Relaxed surfaces of HgFe2O4 (Fd-3m)

Miller indices refer to the conventional cell with roughly a = 8.8 Å. A slab's termination, or an adsorbate's site, needn't be the most stable one. Unless it was free, the lattice is the bulk crystal's, which may come from another functional.

A (100) slab (16 Fe, 8 Hg and 32 O atoms), relaxed in r2SCAN+U with the first 26 atoms held:
56
Lattice="8.8314 0 0 0 8.8314 0 0 0 22.9034" pbc="T T F"
O 0.178 2.381 8.944
O 2.029 4.242 8.944
O 4.594 6.797 8.944
O 6.445 8.658 8.944
Fe 2.213 2.213 9.108
Fe 8.826 4.41 9.108
Fe 6.629 6.629 9.108
Fe 4.41 8.826 9.108
O 2.381 0.178 9.271
O 4.242 2.029 9.271
O 6.797 4.594 9.271
O 8.658 6.445 9.271
Hg 7.727 1.104 10.203
Hg 3.312 5.52 10.203
O 4.242 0.178 11.135
O 2.381 2.029 11.135
O 8.658 4.594 11.135
O 6.797 6.445 11.135
Fe 4.41 2.213 11.299
Fe 6.629 4.41 11.299
Fe 8.826 6.629 11.299
Fe 2.213 8.826 11.299
O 6.445 2.381 11.462
O 4.594 4.242 11.462
O 2.029 6.797 11.462
O 0.178 8.658 11.462
Hg 3.311 1.103 6.426
O 4.69 8.547 6.75
O 8.617 0.309 6.805
O 6.832 1.901 6.798
O 1.932 2.489 6.752
O 4.111 4.629 6.787
O 2.515 6.405 6.795
Fe 8.698 2.29 7.031
Fe 2.129 4.537 7.022
Fe 4.498 6.495 7.022
Fe 6.75 8.752 7.031
O 0.181 4.236 7.08
O 6.443 6.803 7.08
Hg 5.568 3.366 7.63
Hg 1.057 7.675 7.601
Hg 1.151 3.258 12.726
Hg 5.472 7.78 12.724
O 4.6 2.391 13.318
O 2.025 8.651 13.316
Fe 0.075 0.135 13.39
Fe 6.549 2.073 13.389
Fe 4.276 4.341 13.379
Fe 2.348 6.699 13.38
O 6.923 0.203 13.622
O 8.532 2.004 13.626
O 6.353 4.138 13.638
O 2.407 4.717 13.612
O 4.217 6.322 13.615
O 0.275 6.906 13.65
Hg 7.729 5.522 13.976

A (100) slab with OH added as an adsorbate (16 Fe, 1 H, 8 Hg and 33 O atoms, net moment 3 μB), relaxed in r2SCAN+U with the first 15 atoms held:
58
Lattice="8.8314 0 0 0 8.8314 0 0 0 22.9034" pbc="T T F"
Hg 3.311 1.103 6.427
O 8.617 0.309 6.806
O 6.832 1.901 6.799
O 1.932 2.489 6.752
O 4.111 4.629 6.787
O 2.515 6.405 6.796
O 4.69 8.547 6.75
Fe 8.698 2.29 7.032
Fe 2.129 4.537 7.022
Fe 4.498 6.495 7.022
Fe 6.75 8.752 7.032
O 0.181 4.236 7.08
O 6.443 6.803 7.081
Hg 5.568 3.366 7.631
Hg 1.057 7.675 7.601
O 0.227 2.362 8.97
O 2.042 4.197 8.973
Fe 8.819 4.437 9.048
O 4.588 6.846 8.97
O 6.393 8.679 8.972
Fe 6.653 6.617 9.053
O 6.78 4.577 9.151
O 8.671 6.486 9.172
O 2.373 0.2 9.289
O 4.246 2.031 9.292
Fe 2.203 2.213 9.336
Fe 4.393 8.824 9.303
Hg 7.715 1.093 10.171
Hg 3.362 5.468 10.159
Fe 6.682 4.475 11.082
O 8.664 4.547 11.074
O 6.77 6.447 11.089
Fe 8.797 6.497 11.129
O 4.261 0.148 11.248
Fe 2.229 0.052 11.342
O 2.386 2.06 11.272
Fe 4.405 2.168 11.315
O 2.033 6.84 11.273
O 6.512 2.493 11.386
O 4.689 4.24 11.421
O 0.195 8.708 11.499
Hg 5.402 7.668 12.971
O 6.879 0.193 13.055
O 0.161 6.698 13.08
Fe 2.17 6.546 13.174
Fe 6.638 2.131 13.26
O 4.715 2.376 13.328
Fe 4.388 4.315 13.318
Fe 8.772 8.617 13.304
Hg 1.128 3.055 13.378
O 1.841 8.507 13.397
O 2.43 4.563 13.468
O 4.074 6.273 13.548
O 8.55 1.671 13.723
O 6.403 4.239 13.778
Hg 7.337 5.924 14.472
O 8.231 7.829 15.102
H 7.601 8.415 15.54

A (100) slab with OH added as an adsorbate (16 Fe, 1 H, 8 Hg and 33 O atoms, net moment 3 μB), relaxed in r2SCAN+U with the first 15 atoms held:
58
Lattice="8.8314 0 0 0 8.8314 0 0 0 22.9034" pbc="T T F"
Hg 3.311 1.103 6.427
O 8.617 0.309 6.806
O 6.832 1.901 6.799
O 1.932 2.489 6.752
O 4.111 4.629 6.787
O 2.515 6.405 6.796
O 4.69 8.547 6.75
Fe 8.698 2.29 7.032
Fe 2.129 4.537 7.022
Fe 4.498 6.495 7.022
Fe 6.75 8.752 7.032
O 0.181 4.236 7.08
O 6.443 6.803 7.081
Hg 5.568 3.366 7.631
Hg 1.057 7.675 7.601
O 0.218 2.369 8.955
O 2.022 4.196 8.963
Fe 6.663 6.615 9.047
O 4.62 6.851 8.959
O 6.413 8.671 8.971
Fe 8.806 4.424 9.054
O 2.409 0.206 9.228
O 4.253 2.056 9.224
O 8.66 6.461 9.177
Fe 4.411 0.005 9.268
Fe 2.197 2.201 9.278
O 6.767 4.564 9.276
Hg 3.353 5.476 10.081
Hg 7.773 1.055 10.208
O 8.595 4.538 11.067
O 6.777 6.325 11.134
O 4.302 0.203 11.195
O 2.402 2.089 11.208
Fe 4.411 2.204 11.231
Fe 6.713 4.509 11.158
Fe 0.041 6.568 11.151
O 2.104 6.848 11.232
Fe 2.245 0.077 11.32
O 6.559 2.608 11.261
O 4.757 4.29 11.279
O 0.231 8.608 11.368
O 6.855 0.294 12.983
Fe 6.671 2.195 13.149
O 0.288 6.61 13.097
Fe 2.238 6.608 13.142
Hg 5.369 7.798 13.056
Fe 4.421 4.382 13.172
O 4.757 2.473 13.255
Hg 1.107 3.193 13.322
O 6.541 4.352 13.276
O 2.497 4.61 13.279
O 1.993 8.571 13.297
Fe 0.018 8.685 13.372
O 4.143 6.307 13.593
O 8.527 1.841 13.731
Hg 7.34 5.914 14.321
O 8.091 7.685 15.174
H 7.414 8.173 15.657

A (100) slab with OH added as an adsorbate (16 Fe, 1 H, 8 Hg and 33 O atoms, net moment 1 μB), relaxed in r2SCAN+U with the first 15 atoms held:
58
Lattice="8.8314 0 0 0 8.8314 0 0 0 22.9034" pbc="T T F"
Hg 3.311 1.103 6.427
O 8.617 0.309 6.806
O 6.832 1.901 6.799
O 1.932 2.489 6.752
O 4.111 4.629 6.787
O 2.515 6.405 6.796
O 4.69 8.547 6.75
Fe 8.698 2.29 7.032
Fe 2.129 4.537 7.022
Fe 4.498 6.495 7.022
Fe 6.75 8.752 7.032
O 0.181 4.236 7.08
O 6.443 6.803 7.081
Hg 5.568 3.366 7.631
Hg 1.057 7.675 7.601
O 0.204 2.358 8.965
O 2.039 4.181 8.967
Fe 6.694 6.616 9.036
O 4.612 6.853 8.971
O 6.399 8.683 8.971
Fe 8.822 4.439 9.051
O 6.777 4.577 9.158
O 8.693 6.462 9.201
Fe 4.391 0.007 9.253
O 2.385 0.194 9.26
O 4.231 2.053 9.273
Fe 2.173 2.189 9.31
Hg 3.37 5.455 10.098
Hg 7.791 1.036 10.232
Fe 6.718 4.404 11.082
O 8.665 4.511 11.073
O 6.805 6.416 11.103
O 4.261 0.182 11.208
O 2.365 2.044 11.247
Fe 0.042 6.498 11.208
Fe 4.379 2.215 11.267
O 2.12 6.82 11.298
Fe 2.186 0.039 11.362
O 6.46 2.414 11.4
O 4.713 4.261 11.39
O 0.173 8.563 11.467
Hg 5.506 7.644 12.48
O 0.293 6.516 13.165
Fe 2.266 6.583 13.204
Fe 6.62 2.115 13.292
O 4.613 2.531 13.33
Hg 1.179 3.135 13.321
Fe 4.44 4.372 13.308
O 1.972 8.508 13.366
O 6.79 0.24 13.453
O 2.568 4.576 13.465
Fe 8.802 8.628 13.465
O 4.255 6.198 13.563
O 8.55 1.822 13.665
O 6.374 4.251 13.67
Hg 7.295 5.887 14.472
O 8.155 7.62 15.283
H 7.438 8.163 15.636

A (100) slab with OH added as an adsorbate (16 Fe, 1 H, 8 Hg and 33 O atoms, net moment 1 μB), relaxed in r2SCAN+U with the first 15 atoms held:
58
Lattice="8.8314 0 0 0 8.8314 0 0 0 22.9034" pbc="T T F"
Hg 3.311 1.103 6.427
O 8.617 0.309 6.806
O 6.832 1.901 6.799
O 1.932 2.489 6.752
O 4.111 4.629 6.787
O 2.515 6.405 6.796
O 4.69 8.547 6.75
Fe 8.698 2.29 7.032
Fe 2.129 4.537 7.022
Fe 4.498 6.495 7.022
Fe 6.75 8.752 7.032
O 0.181 4.236 7.08
O 6.443 6.803 7.081
Hg 5.568 3.366 7.631
Hg 1.057 7.675 7.601
O 0.281 2.331 8.983
O 2.071 4.112 8.974
O 4.566 6.863 8.961
O 6.376 8.716 8.958
Fe 8.792 4.442 9.07
O 6.766 4.582 9.149
Fe 6.661 6.626 9.064
O 2.352 0.325 9.19
O 4.108 2.078 9.222
O 8.678 6.474 9.16
Fe 2.188 2.206 9.276
Fe 4.405 8.826 9.295
Hg 3.326 5.492 10.165
Hg 7.729 1.055 10.284
O 8.658 4.554 11.045
Fe 6.681 4.5 11.12
O 6.766 6.469 11.074
O 4.24 0.2 11.192
O 2.338 2.076 11.23
Fe 8.793 6.566 11.169
O 2.068 6.885 11.247
Fe 4.348 2.191 11.337
O 6.442 2.494 11.311
Fe 2.187 0.098 11.424
O 4.657 4.245 11.364
O 0.208 8.623 11.403
O 6.814 0.275 13.103
O 0.22 6.599 13.113
Hg 5.361 7.755 13.076
Fe 6.6 2.186 13.218
Fe 2.171 6.589 13.164
O 4.656 2.419 13.3
Fe 4.36 4.362 13.258
Hg 1.049 3.194 13.393
O 2.434 4.609 13.407
O 1.939 8.561 13.357
Fe 8.783 8.665 13.425
O 6.425 4.274 13.554
O 4.086 6.3 13.561
O 8.479 1.829 13.746
Hg 7.318 5.859 14.459
O 8.1 7.652 15.244
H 7.43 8.138 15.738

A (100) slab with OH added as an adsorbate (16 Fe, 1 H, 8 Hg and 33 O atoms, net moment 1 μB), relaxed in r2SCAN+U with the first 15 atoms held:
58
Lattice="8.8314 0 0 0 8.8314 0 0 0 22.9034" pbc="T T F"
Hg 3.311 1.103 6.427
O 8.617 0.309 6.806
O 6.832 1.901 6.799
O 1.932 2.489 6.752
O 4.111 4.629 6.787
O 2.515 6.405 6.796
O 4.69 8.547 6.75
Fe 8.698 2.29 7.032
Fe 2.129 4.537 7.022
Fe 4.498 6.495 7.022
Fe 6.75 8.752 7.032
O 0.181 4.236 7.08
O 6.443 6.803 7.081
Hg 5.568 3.366 7.631
Hg 1.057 7.675 7.601
O 0.199 2.367 8.974
O 2.028 4.184 8.963
Fe 8.813 4.422 9.038
O 4.593 6.844 8.959
O 6.397 8.688 8.963
O 6.79 4.592 9.134
Fe 6.629 6.642 9.076
O 2.388 0.186 9.235
Fe 4.402 0.007 9.278
O 4.229 2.048 9.289
Fe 2.18 2.19 9.322
O 8.687 6.49 9.262
Hg 3.382 5.434 10.109
Hg 7.752 1.048 10.259
Fe 6.631 4.486 11.06
O 8.679 4.638 11.063
O 6.722 6.43 11.088
O 4.263 0.14 11.212
Fe 8.806 6.515 11.154
O 2.337 2.006 11.252
Fe 4.366 2.142 11.313
O 2.106 6.793 11.254
O 0.163 8.458 11.342
Fe 2.228 8.825 11.313
O 6.534 2.512 11.361
O 4.672 4.216 11.405
O 0.168 6.502 12.993
Hg 5.368 7.719 13.049
O 6.829 0.239 13.123
Fe 2.213 6.537 13.145
Fe 6.617 2.153 13.253
O 4.675 2.359 13.287
Fe 4.376 4.299 13.304
O 1.91 8.46 13.319
Hg 1.101 3.119 13.436
Fe 8.79 8.617 13.38
O 2.449 4.567 13.486
O 4.107 6.253 13.561
O 8.522 1.759 13.734
O 6.381 4.18 13.767
Hg 7.321 5.801 14.502
O 8.217 7.573 15.181
H 7.584 8.081 15.704

A (100) slab with OH added as an adsorbate (16 Fe, 1 H, 8 Hg and 33 O atoms, net moment 1 μB), relaxed in r2SCAN+U with the first 15 atoms held:
58
Lattice="8.8314 0 0 0 8.8314 0 0 0 22.9034" pbc="T T F"
Hg 3.311 1.103 6.427
O 8.617 0.309 6.806
O 6.832 1.901 6.799
O 1.932 2.489 6.752
O 4.111 4.629 6.787
O 2.515 6.405 6.796
O 4.69 8.547 6.75
Fe 8.698 2.29 7.032
Fe 2.129 4.537 7.022
Fe 4.498 6.495 7.022
Fe 6.75 8.752 7.032
O 0.181 4.236 7.08
O 6.443 6.803 7.081
Hg 5.568 3.366 7.631
Hg 1.057 7.675 7.601
O 0.214 2.375 8.964
O 2.032 4.201 8.977
Fe 8.809 4.438 9.024
Fe 6.67 6.616 9.022
O 4.617 6.842 8.969
O 6.413 8.674 8.98
O 6.77 4.589 9.129
O 8.667 6.458 9.206
Fe 4.409 0.002 9.306
O 2.405 0.203 9.251
O 4.257 2.062 9.296
Fe 2.2 2.199 9.317
Hg 3.379 5.457 10.13
Hg 7.763 1.069 10.24
Fe 6.705 4.475 11.074
O 8.55 4.513 11.082
O 6.766 6.314 11.144
O 4.279 0.168 11.229
O 2.376 2.062 11.248
Fe 0 6.568 11.193
Fe 2.22 0.04 11.349
Fe 4.38 2.162 11.316
O 2.073 6.808 11.263
O 6.595 2.605 11.381
O 4.813 4.312 11.391
O 0.195 8.588 11.407
O 6.826 0.3 13.101
O 0.231 6.548 13.133
Fe 2.197 6.565 13.176
Hg 5.368 7.784 13.159
Fe 6.65 2.214 13.292
O 4.705 2.41 13.259
Fe 4.443 4.364 13.307
O 1.959 8.526 13.324
Hg 1.129 3.146 13.429
O 2.507 4.57 13.369
Fe 8.82 8.656 13.427
O 4.111 6.306 13.619
O 8.534 1.809 13.795
O 6.38 4.199 13.899
Hg 7.35 5.854 14.556
O 8.168 7.688 15.224
H 7.539 8.193 15.752

A (100) slab with OH added as an adsorbate (16 Fe, 1 H, 8 Hg and 33 O atoms, net moment 1 μB), relaxed in r2SCAN+U with the first 15 atoms held:
58
Lattice="8.8314 0 0 0 8.8314 0 0 0 22.9034" pbc="T T F"
Hg 3.311 1.103 6.427
O 8.617 0.309 6.806
O 6.832 1.901 6.799
O 1.932 2.489 6.752
O 4.111 4.629 6.787
O 2.515 6.405 6.796
O 4.69 8.547 6.75
Fe 8.698 2.29 7.032
Fe 2.129 4.537 7.022
Fe 4.498 6.495 7.022
Fe 6.75 8.752 7.032
O 0.181 4.236 7.08
O 6.443 6.803 7.081
Hg 5.568 3.366 7.631
Hg 1.057 7.675 7.601
O 0.205 2.357 8.967
O 2.027 4.182 8.965
O 4.608 6.857 8.967
O 6.407 8.69 8.97
Fe 8.8 4.429 9.05
Fe 6.666 6.625 9.062
O 6.767 4.595 9.17
O 8.68 6.466 9.181
Fe 4.421 0.008 9.272
O 2.384 0.188 9.256
O 4.222 2.04 9.264
Fe 2.178 2.202 9.306
Hg 3.346 5.479 10.082
Hg 7.764 1.054 10.244
Fe 6.686 4.487 11.112
O 8.668 4.528 11.083
O 6.803 6.462 11.139
Fe 8.814 6.534 11.146
O 4.261 0.166 11.214
O 2.351 2.042 11.249
Fe 2.218 0.014 11.271
Fe 4.383 2.178 11.275
O 2.063 6.823 11.25
O 6.47 2.476 11.358
O 4.671 4.255 11.357
O 0.211 8.601 11.46
Hg 5.308 7.783 13.008
Hg 0.995 3.243 13.132
O 6.804 0.268 13.22
Fe 6.589 2.177 13.247
Fe 4.353 4.356 13.226
O 0.333 6.529 13.16
Fe 2.164 6.563 13.183
O 4.656 2.444 13.312
O 2.407 4.674 13.322
O 2.001 8.39 13.384
Fe 8.787 8.683 13.412
O 6.404 4.304 13.588
O 4.009 6.336 13.552
O 8.507 1.83 13.689
Hg 7.292 5.902 14.44
O 8.134 7.664 15.205
H 7.45 8.185 15.641

A (100) slab (16 Fe, 8 Hg and 32 O atoms), relaxed in r2SCAN+U with the first 15 atoms held:
56
Lattice="8.8314 0 0 0 8.8314 0 0 0 22.9034" pbc="T T F"
Hg 3.311 1.103 6.427
O 8.617 0.309 6.806
O 6.832 1.901 6.799
O 1.932 2.489 6.752
O 4.111 4.629 6.787
O 2.515 6.405 6.796
O 4.69 8.547 6.75
Fe 8.698 2.29 7.032
Fe 2.129 4.537 7.022
Fe 4.498 6.495 7.022
Fe 6.75 8.752 7.032
O 0.181 4.236 7.08
O 6.443 6.803 7.081
Hg 5.568 3.366 7.631
Hg 1.057 7.675 7.601
O 0.227 2.391 8.957
O 2.021 4.216 8.976
Fe 8.794 4.449 9.032
Fe 6.661 6.584 9.029
O 4.612 6.83 8.966
O 6.411 8.652 8.97
O 2.411 0.189 9.221
O 4.246 2.051 9.25
O 6.783 4.572 9.165
O 8.668 6.458 9.232
Fe 2.214 2.21 9.274
Fe 4.421 8.83 9.28
Hg 7.715 1.125 10.149
Hg 3.325 5.507 10.14
O 4.286 0.164 11.2
O 2.362 2.07 11.201
Fe 6.686 4.478 11.169
O 8.545 4.546 11.152
O 6.756 6.336 11.155
Fe 8.786 6.585 11.224
Fe 2.26 0.053 11.28
Fe 4.372 2.156 11.292
O 6.518 2.546 11.333
O 4.773 4.314 11.331
O 2.001 6.809 11.305
O 0.184 8.623 11.296
O 4.628 2.406 13.232
Fe 2.22 6.66 13.209
Fe 0.036 8.822 13.212
Fe 6.591 2.22 13.257
Hg 1.143 3.24 13.286
Fe 4.452 4.393 13.251
O 2.506 4.67 13.297
O 0.152 6.793 13.275
O 1.992 8.615 13.263
O 6.884 0.276 13.377
Hg 5.478 7.73 13.362
O 6.395 4.211 13.521
O 8.55 1.9 13.589
O 4.118 6.33 13.648
Hg 7.998 5.275 14.69

A (100) slab with O added as an adsorbate (16 Fe, 8 Hg and 33 O atoms, net moment 2 μB), relaxed in r2SCAN+U with the first 15 atoms held:
57
Lattice="8.8314 0 0 0 8.8314 0 0 0 22.9034" pbc="T T F"
Hg 3.311 1.103 6.427
O 8.617 0.309 6.806
O 6.832 1.901 6.799
O 1.932 2.489 6.752
O 4.111 4.629 6.787
O 2.515 6.405 6.796
O 4.69 8.547 6.75
Fe 8.698 2.29 7.032
Fe 2.129 4.537 7.022
Fe 4.498 6.495 7.022
Fe 6.75 8.752 7.032
O 0.181 4.236 7.08
O 6.443 6.803 7.081
Hg 5.568 3.366 7.631
Hg 1.057 7.675 7.601
O 0.212 2.37 8.969
O 2.044 4.205 8.978
O 4.597 6.831 8.973
O 6.409 8.686 8.975
Fe 0.011 4.437 9.057
O 6.79 4.588 9.111
Fe 6.66 6.642 9.051
O 8.682 6.464 9.184
O 2.382 0.173 9.256
O 4.226 2.027 9.263
Fe 2.195 2.201 9.284
Fe 4.42 8.82 9.301
Hg 3.379 5.469 10.168
Hg 7.792 1.062 10.275
Fe 6.655 4.435 10.99
O 8.624 4.563 11.133
O 6.775 6.427 11.113
Fe 8.794 6.58 11.129
O 4.247 0.121 11.233
O 2.35 2.049 11.222
Fe 2.189 0.034 11.276
Fe 4.371 2.13 11.29
O 6.451 2.456 11.357
O 2.014 6.748 11.353
O 0.195 8.555 11.44
O 4.701 4.251 11.457
Hg 5.508 7.649 13.096
Hg 1.196 3.144 13.249
Fe 2.263 6.596 13.228
O 6.934 0.193 13.265
O 8.586 1.792 13.305
Fe 6.557 2.088 13.254
O 4.608 2.316 13.275
Fe 4.381 4.269 13.349
O 0.186 6.753 13.323
O 1.916 8.578 13.313
O 4.146 6.263 13.539
Fe 0.047 8.755 13.481
O 2.466 4.629 13.576
Hg 7.668 5.393 13.902
O 6.304 3.963 14.017
O 8.816 8.682 15.101

A (100) slab with O added as an adsorbate (16 Fe, 8 Hg and 33 O atoms, net moment 2 μB), relaxed in r2SCAN+U with the first 15 atoms held:
57
Lattice="8.8314 0 0 0 8.8314 0 0 0 22.9034" pbc="T T F"
Hg 3.311 1.103 6.427
O 8.617 0.309 6.806
O 6.832 1.901 6.799
O 1.932 2.489 6.752
O 4.111 4.629 6.787
O 2.515 6.405 6.796
O 4.69 8.547 6.75
Fe 8.698 2.29 7.032
Fe 2.129 4.537 7.022
Fe 4.498 6.495 7.022
Fe 6.75 8.752 7.032
O 0.181 4.236 7.08
O 6.443 6.803 7.081
Hg 5.568 3.366 7.631
Hg 1.057 7.675 7.601
O 0.21 2.364 8.968
O 2.041 4.205 8.977
O 4.601 6.838 8.97
O 6.422 8.691 8.979
Fe 0.009 4.445 9.052
O 6.784 4.596 9.1
Fe 6.666 6.65 9.059
O 8.68 6.478 9.197
O 2.374 0.162 9.263
O 4.215 2.024 9.25
Fe 2.19 2.197 9.286
Fe 4.423 8.824 9.29
Hg 3.372 5.482 10.166
Hg 7.767 1.103 10.274
Fe 6.63 4.438 10.976
O 8.615 4.547 11.094
O 6.773 6.422 11.12
O 4.257 0.118 11.22
O 2.335 2.032 11.215
Fe 8.784 6.539 11.161
Fe 2.235 0.012 11.274
Fe 4.354 2.136 11.292
O 1.996 6.773 11.33
O 6.409 2.458 11.353
O 4.685 4.255 11.45
O 0.157 8.569 11.491
O 8.488 1.953 13.183
Hg 1.134 3.252 13.208
Fe 2.243 6.569 13.223
Hg 5.519 7.695 13.178
Fe 6.521 2.129 13.277
O 4.572 2.307 13.255
O 0.203 6.611 13.309
O 1.926 8.554 13.315
Fe 0.076 0.017 13.385
Fe 4.371 4.273 13.35
O 6.944 0.223 13.489
O 4.14 6.29 13.453
O 2.487 4.635 13.644
Hg 7.655 5.317 13.905
O 6.231 3.957 14.107
O 0.134 8.799 15.162

A (100) slab with O added as an adsorbate (16 Fe, 8 Hg and 33 O atoms), relaxed in r2SCAN+U with the first 15 atoms held:
57
Lattice="8.8314 0 0 0 8.8314 0 0 0 22.9034" pbc="T T F"
Hg 3.311 1.103 6.427
O 8.617 0.309 6.806
O 6.832 1.901 6.799
O 1.932 2.489 6.752
O 4.111 4.629 6.787
O 2.515 6.405 6.796
O 4.69 8.547 6.75
Fe 8.698 2.29 7.032
Fe 2.129 4.537 7.022
Fe 4.498 6.495 7.022
Fe 6.75 8.752 7.032
O 0.181 4.236 7.08
O 6.443 6.803 7.081
Hg 5.568 3.366 7.631
Hg 1.057 7.675 7.601
O 0.199 2.361 8.967
O 2.037 4.207 8.976
O 4.606 6.835 8.973
O 6.419 8.691 8.975
Fe 0.004 4.436 9.057
O 6.781 4.562 9.136
Fe 6.655 6.637 9.066
O 2.419 0.18 9.223
O 8.673 6.451 9.174
Fe 4.432 0 9.301
O 4.243 2.06 9.272
Fe 2.192 2.203 9.27
Hg 3.363 5.492 10.165
Hg 7.671 1.194 10.259
Fe 6.647 4.444 11.02
O 8.617 4.545 11.125
O 6.788 6.424 11.114
Fe 8.794 6.572 11.119
O 4.264 0.163 11.223
O 2.314 2.054 11.185
Fe 2.243 0.047 11.256
Fe 4.351 2.157 11.283
O 1.981 6.786 11.316
O 0.172 8.608 11.33
O 4.7 4.274 11.449
O 6.364 2.417 11.58
Fe 2.274 6.685 13.208
O 4.037 2.462 13.315
Hg 1.226 3.3 13.297
Fe 4.398 4.462 13.335
O 2.009 8.583 13.294
Fe 0.114 8.829 13.253
O 0.193 6.738 13.398
Hg 5.573 7.817 13.417
O 8.66 1.923 13.467
Fe 6.711 2.109 13.468
O 4.185 6.413 13.451
O 2.496 4.779 13.626
O 7.108 0.176 13.791
Hg 7.629 5.393 13.855
O 4.939 1.6 14.003
O 6.206 3.998 14.031

A (100) slab with O added as an adsorbate (16 Fe, 8 Hg and 33 O atoms, net moment 2 μB), relaxed in r2SCAN+U with the first 15 atoms held:
57
Lattice="8.8314 0 0 0 8.8314 0 0 0 22.9034" pbc="T T F"
Hg 3.311 1.103 6.427
O 8.617 0.309 6.806
O 6.832 1.901 6.799
O 1.932 2.489 6.752
O 4.111 4.629 6.787
O 2.515 6.405 6.796
O 4.69 8.547 6.75
Fe 8.698 2.29 7.032
Fe 2.129 4.537 7.022
Fe 4.498 6.495 7.022
Fe 6.75 8.752 7.032
O 0.181 4.236 7.08
O 6.443 6.803 7.081
Hg 5.568 3.366 7.631
Hg 1.057 7.675 7.601
O 0.202 2.371 8.961
O 2.036 4.208 8.969
Fe 0.012 4.427 9.044
Fe 6.655 6.661 9.044
O 4.613 6.838 8.963
O 6.432 8.686 8.984
O 2.397 0.182 9.231
O 4.239 2.057 9.232
O 6.774 4.572 9.187
O 8.657 6.459 9.184
Fe 4.413 0.004 9.284
Fe 2.19 2.185 9.272
Hg 3.385 5.458 10.149
Hg 7.783 1.088 10.331
Fe 6.681 4.476 11.032
O 8.562 4.539 11.048
O 6.763 6.289 11.115
Fe 0.026 6.601 11.14
O 4.281 0.163 11.191
O 2.36 2.064 11.196
Fe 2.233 0.041 11.327
Fe 4.368 2.158 11.263
O 6.534 2.633 11.325
O 2.035 6.759 11.297
O 4.789 4.319 11.391
O 0.211 8.569 11.425
O 6.862 0.249 13.104
O 4.619 2.345 13.186
O 0.213 6.619 13.228
Fe 2.282 6.608 13.215
Fe 6.571 2.145 13.257
Hg 1.138 3.209 13.267
Fe 4.417 4.311 13.319
Hg 5.454 7.73 13.274
O 2.021 8.525 13.27
O 8.502 1.92 13.414
O 2.511 4.619 13.408
Fe 0.045 8.764 13.493
O 4.161 6.283 13.631
Hg 7.676 5.352 13.906
O 6.249 3.994 14.084
O 8.759 8.578 15.104

A (100) slab with O added as an adsorbate (16 Fe, 8 Hg and 33 O atoms, net moment 2 μB), relaxed in r2SCAN+U with the first 15 atoms held:
57
Lattice="8.8314 0 0 0 8.8314 0 0 0 22.9034" pbc="T T F"
Hg 3.311 1.103 6.427
O 8.617 0.309 6.806
O 6.832 1.901 6.799
O 1.932 2.489 6.752
O 4.111 4.629 6.787
O 2.515 6.405 6.796
O 4.69 8.547 6.75
Fe 8.698 2.29 7.032
Fe 2.129 4.537 7.022
Fe 4.498 6.495 7.022
Fe 6.75 8.752 7.032
O 0.181 4.236 7.08
O 6.443 6.803 7.081
Hg 5.568 3.366 7.631
Hg 1.057 7.675 7.601
O 0.208 2.378 8.966
O 2.034 4.21 8.979
Fe 8.825 4.431 9.029
Fe 6.664 6.629 9.02
O 4.614 6.826 8.971
O 6.423 8.673 8.983
O 6.777 4.591 9.116
O 2.401 0.184 9.245
O 8.675 6.454 9.202
O 4.247 2.055 9.269
Fe 2.201 2.188 9.292
Fe 4.41 8.823 9.309
Hg 3.376 5.461 10.164
Hg 7.779 1.074 10.294
Fe 6.679 4.467 11.03
O 8.538 4.537 11.116
O 6.775 6.311 11.137
O 4.27 0.147 11.22
O 2.37 2.066 11.218
Fe 0.019 6.62 11.151
Fe 4.374 2.134 11.296
O 6.535 2.601 11.345
O 2.038 6.75 11.337
Fe 2.211 0.045 11.351
O 4.813 4.347 11.447
O 0.21 8.568 11.406
O 6.888 0.221 13.118
O 4.649 2.343 13.215
Fe 6.614 2.125 13.274
Hg 1.189 3.142 13.33
Fe 2.265 6.624 13.255
O 0.2 6.683 13.255
Hg 5.469 7.708 13.294
O 1.968 8.546 13.3
O 8.558 1.833 13.401
Fe 4.428 4.306 13.367
O 2.513 4.605 13.473
Fe 8.823 8.732 13.478
O 4.154 6.281 13.663
Hg 7.686 5.378 13.936
O 6.294 3.975 14.103
O 8.693 8.566 15.076

A (100) slab with O added as an adsorbate (16 Fe, 8 Hg and 33 O atoms), relaxed in r2SCAN+U with the first 15 atoms held:
57
Lattice="8.8314 0 0 0 8.8314 0 0 0 22.9034" pbc="T T F"
Hg 3.311 1.103 6.427
O 8.617 0.309 6.806
O 6.832 1.901 6.799
O 1.932 2.489 6.752
O 4.111 4.629 6.787
O 2.515 6.405 6.796
O 4.69 8.547 6.75
Fe 8.698 2.29 7.032
Fe 2.129 4.537 7.022
Fe 4.498 6.495 7.022
Fe 6.75 8.752 7.032
O 0.181 4.236 7.08
O 6.443 6.803 7.081
Hg 5.568 3.366 7.631
Hg 1.057 7.675 7.601
O 0.215 2.359 8.962
O 2.044 4.207 8.971
O 4.6 6.849 8.962
O 6.42 8.698 8.985
Fe 0.006 4.437 9.052
O 6.779 4.596 9.096
Fe 6.679 6.65 9.062
O 4.185 1.985 9.236
O 8.689 6.466 9.173
Fe 2.176 2.222 9.316
Fe 4.444 8.826 9.292
O 2.329 0.123 9.38
Hg 3.417 5.453 10.143
Hg 7.797 1.082 10.331
Fe 6.645 4.439 10.979
O 8.621 4.535 11.083
O 6.803 6.43 11.094
Fe 8.817 6.539 11.141
O 4.166 0.091 11.22
O 2.348 2.076 11.22
Fe 4.341 2.156 11.314
O 6.397 2.452 11.302
O 2.01 6.672 11.311
Fe 2.224 8.814 11.277
O 0.309 8.584 11.396
O 4.704 4.261 11.464
O 2.114 8.571 13.116
O 6.912 0.211 13.235
O 8.518 1.913 13.213
Fe 6.558 2.105 13.238
Hg 1.144 3.224 13.24
Fe 2.291 6.555 13.196
O 4.599 2.313 13.256
O 0.238 6.698 13.287
Hg 5.499 7.685 13.264
Fe 4.402 4.274 13.373
Fe 0.109 8.82 13.46
O 2.498 4.619 13.589
O 4.168 6.266 13.58
Hg 7.701 5.372 13.891
O 6.298 3.977 14.027
O 0.209 8.793 15.083
